Relaxed surfaces of BaHgSe2 (Pmc21)

Miller indices refer to the conventional cell with roughly a = 4.4 Å, b = 14.9 Å, c = 7.6 Å. A slab's termination, or an adsorbate's site, needn't be the most stable one. Unless it was free, the lattice is the bulk crystal's, which may come from another functional.

A (010) slab with O added as an adsorbate (8 Ba, 8 Hg, 1 O and 16 Se atoms), relaxed in r2SCAN+rVV10 with the first 24 atoms held:
33
Lattice="-8.7506 0 0 -4.3753 -7.6071 0 0 0 29.8132" pbc="T T F"
Se -10.938 -4.484 6.582
Se -6.563 -4.484 6.582
Ba -8.751 -2.704 8.02
Ba -4.375 -2.704 8.02
Hg -10.938 -6.254 8.261
Hg -6.563 -6.254 8.261
Se -6.563 -0.74 9.609
Se -2.188 -0.74 9.609
Se -8.751 -4.78 10.404
Se -4.375 -4.78 10.404
Hg -10.938 -3.843 11.563
Hg -6.563 -3.843 11.563
Ba -8.751 -0.047 12.108
Ba -4.375 -0.047 12.108
Se -6.563 -2.09 13.439
Se -2.188 -2.09 13.439
Se -10.938 -5.894 13.875
Se -6.563 -5.894 13.875
Ba -8.751 -3.851 15.205
Ba -4.375 -3.851 15.205
Hg -6.563 -0.04 15.75
Hg -2.188 -0.04 15.75
Se -8.751 -0.977 16.909
Se -4.375 -0.977 16.909
Se -6.558 -4.576 17.66
Se -10.938 -4.494 17.651
Hg -6.551 -2.464 18.975
Hg -2.191 -2.454 19.071
Ba -8.757 -6.478 19.311
Ba -4.364 -6.486 19.314
O -10.935 -6.837 20.418
Se -2.191 -0.698 20.768
Se -6.566 -0.941 20.968

A (010) slab with O added as an adsorbate (8 Ba, 8 Hg, 1 O and 16 Se atoms), relaxed in r2SCAN+rVV10 with the first 24 atoms held:
33
Lattice="-8.7506 0 0 -4.3753 -7.6071 0 0 0 29.8132" pbc="T T F"
Se -10.938 -4.484 6.582
Se -6.563 -4.484 6.582
Ba -8.751 -2.704 8.02
Ba -4.375 -2.704 8.02
Hg -10.938 -6.254 8.261
Hg -6.563 -6.254 8.261
Se -6.563 -0.74 9.609
Se -2.188 -0.74 9.609
Se -8.751 -4.78 10.404
Se -4.375 -4.78 10.404
Hg -10.938 -3.843 11.563
Hg -6.563 -3.843 11.563
Ba -8.751 -0.047 12.108
Ba -4.375 -0.047 12.108
Se -6.563 -2.09 13.439
Se -2.188 -2.09 13.439
Se -10.938 -5.894 13.875
Se -6.563 -5.894 13.875
Ba -8.751 -3.851 15.205
Ba -4.375 -3.851 15.205
Hg -6.563 -0.04 15.75
Hg -2.188 -0.04 15.75
Se -8.751 -0.977 16.909
Se -4.375 -0.977 16.909
Se -10.94 -4.944 17.335
Se -6.563 -4.546 17.688
Hg -6.565 -2.452 19.028
O -10.947 -4.481 19.165
Ba -8.846 -6.398 19.282
Ba -4.285 -6.398 19.278
Hg -2.193 -2.452 19.703
Se -6.567 -0.712 20.729
Se -2.186 -0.376 20.889

A (010) slab with S added as an adsorbate (8 Ba, 8 Hg, 1 S and 16 Se atoms), relaxed in r2SCAN+rVV10 with the first 24 atoms held:
33
Lattice="-8.7506 0 0 -4.3753 -7.6071 0 0 0 29.8132" pbc="T T F"
Se -10.938 -4.484 6.582
Se -6.563 -4.484 6.582
Ba -8.751 -2.704 8.02
Ba -4.375 -2.704 8.02
Hg -10.938 -6.254 8.261
Hg -6.563 -6.254 8.261
Se -6.563 -0.74 9.609
Se -2.188 -0.74 9.609
Se -8.751 -4.78 10.404
Se -4.375 -4.78 10.404
Hg -10.938 -3.843 11.563
Hg -6.563 -3.843 11.563
Ba -8.751 -0.047 12.108
Ba -4.375 -0.047 12.108
Se -6.563 -2.09 13.439
Se -2.188 -2.09 13.439
Se -10.938 -5.894 13.875
Se -6.563 -5.894 13.875
Ba -8.751 -3.851 15.205
Ba -4.375 -3.851 15.205
Hg -6.563 -0.04 15.75
Hg -2.188 -0.04 15.75
Se -8.751 -0.977 16.909
Se -4.375 -0.977 16.909
Se -6.557 -4.594 17.609
Se -11.005 -4.485 17.756
Hg -2.473 -2.255 18.922
Hg -6.564 -2.553 19.033
Ba -8.779 -6.425 19.267
Ba -4.4 -6.506 19.389
Se -6.479 -0.759 20.674
Se -1.903 -1.037 21.078
S -6.681 -6.498 21.397

A (010) slab with S added as an adsorbate (8 Ba, 8 Hg, 1 S and 16 Se atoms), relaxed in r2SCAN+rVV10 with the first 24 atoms held:
33
Lattice="-8.7506 0 0 -4.3753 -7.6071 0 0 0 29.8132" pbc="T T F"
Se -10.938 -4.484 6.582
Se -6.563 -4.484 6.582
Ba -8.751 -2.704 8.02
Ba -4.375 -2.704 8.02
Hg -10.938 -6.254 8.261
Hg -6.563 -6.254 8.261
Se -6.563 -0.74 9.609
Se -2.188 -0.74 9.609
Se -8.751 -4.78 10.404
Se -4.375 -4.78 10.404
Hg -10.938 -3.843 11.563
Hg -6.563 -3.843 11.563
Ba -8.751 -0.047 12.108
Ba -4.375 -0.047 12.108
Se -6.563 -2.09 13.439
Se -2.188 -2.09 13.439
Se -10.938 -5.894 13.875
Se -6.563 -5.894 13.875
Ba -8.751 -3.851 15.205
Ba -4.375 -3.851 15.205
Hg -6.563 -0.04 15.75
Hg -2.188 -0.04 15.75
Se -8.751 -0.977 16.909
Se -4.375 -0.977 16.909
Se -10.773 -4.633 17.777
Se -6.72 -4.631 17.769
Hg -6.663 -2.425 19.043
Hg -2.137 -2.429 19.065
Ba -8.749 -6.802 19.384
Ba -4.375 -5.253 19.734
S -4.38 -2.17 20.459
Se -7.542 -0.63 20.725
Se -1.2 -0.624 20.727

A (010) slab with S added as an adsorbate (8 Ba, 8 Hg, 1 S and 16 Se atoms), relaxed in r2SCAN+rVV10 with the first 24 atoms held:
33
Lattice="-8.7506 0 0 -4.3753 -7.6071 0 0 0 29.8132" pbc="T T F"
Se -10.938 -4.484 6.582
Se -6.563 -4.484 6.582
Ba -8.751 -2.704 8.02
Ba -4.375 -2.704 8.02
Hg -10.938 -6.254 8.261
Hg -6.563 -6.254 8.261
Se -6.563 -0.74 9.609
Se -2.188 -0.74 9.609
Se -8.751 -4.78 10.404
Se -4.375 -4.78 10.404
Hg -10.938 -3.843 11.563
Hg -6.563 -3.843 11.563
Ba -8.751 -0.047 12.108
Ba -4.375 -0.047 12.108
Se -6.563 -2.09 13.439
Se -2.188 -2.09 13.439
Se -10.938 -5.894 13.875
Se -6.563 -5.894 13.875
Ba -8.751 -3.851 15.205
Ba -4.375 -3.851 15.205
Hg -6.563 -0.04 15.75
Hg -2.188 -0.04 15.75
Se -8.751 -0.977 16.909
Se -4.375 -0.977 16.909
Se -6.454 -4.82 17.59
Se -11.07 -4.464 17.816
Hg -5.984 -2.756 18.884
Ba -8.803 -6.275 19.183
Hg -2.327 -2.397 19.217
Ba -4.348 -6.806 19.53
Se -6.128 -1.193 20.809
Se -2.608 -0.556 20.814
S -8.288 -1.657 21.088

A (010) slab (8 Ba, 8 Hg and 16 Se atoms), relaxed in r2SCAN+rVV10 with the first 24 atoms held:
32
Lattice="-8.7506 0 0 -4.3753 -7.6071 0 0 0 29.8132" pbc="T T F"
Se -10.938 -4.484 6.582
Se -6.563 -4.484 6.582
Ba -8.751 -2.704 8.02
Ba -4.375 -2.704 8.02
Hg -10.938 -6.254 8.261
Hg -6.563 -6.254 8.261
Se -6.563 -0.74 9.609
Se -2.188 -0.74 9.609
Se -8.751 -4.78 10.404
Se -4.375 -4.78 10.404
Hg -10.938 -3.843 11.563
Hg -6.563 -3.843 11.563
Ba -8.751 -0.047 12.108
Ba -4.375 -0.047 12.108
Se -6.563 -2.09 13.439
Se -2.188 -2.09 13.439
Se -10.938 -5.894 13.875
Se -6.563 -5.894 13.875
Ba -8.751 -3.851 15.205
Ba -4.375 -3.851 15.205
Hg -6.563 -0.04 15.75
Hg -2.188 -0.04 15.75
Se -8.751 -0.977 16.909
Se -4.375 -0.977 16.909
Se -10.938 -4.544 17.707
Se -6.562 -4.538 17.709
Hg -6.563 -2.45 19.063
Hg -2.187 -2.458 19.064
Ba -8.749 -6.511 19.292
Ba -4.376 -6.511 19.291
Se -6.561 -0.675 20.738
Se -2.186 -0.682 20.737
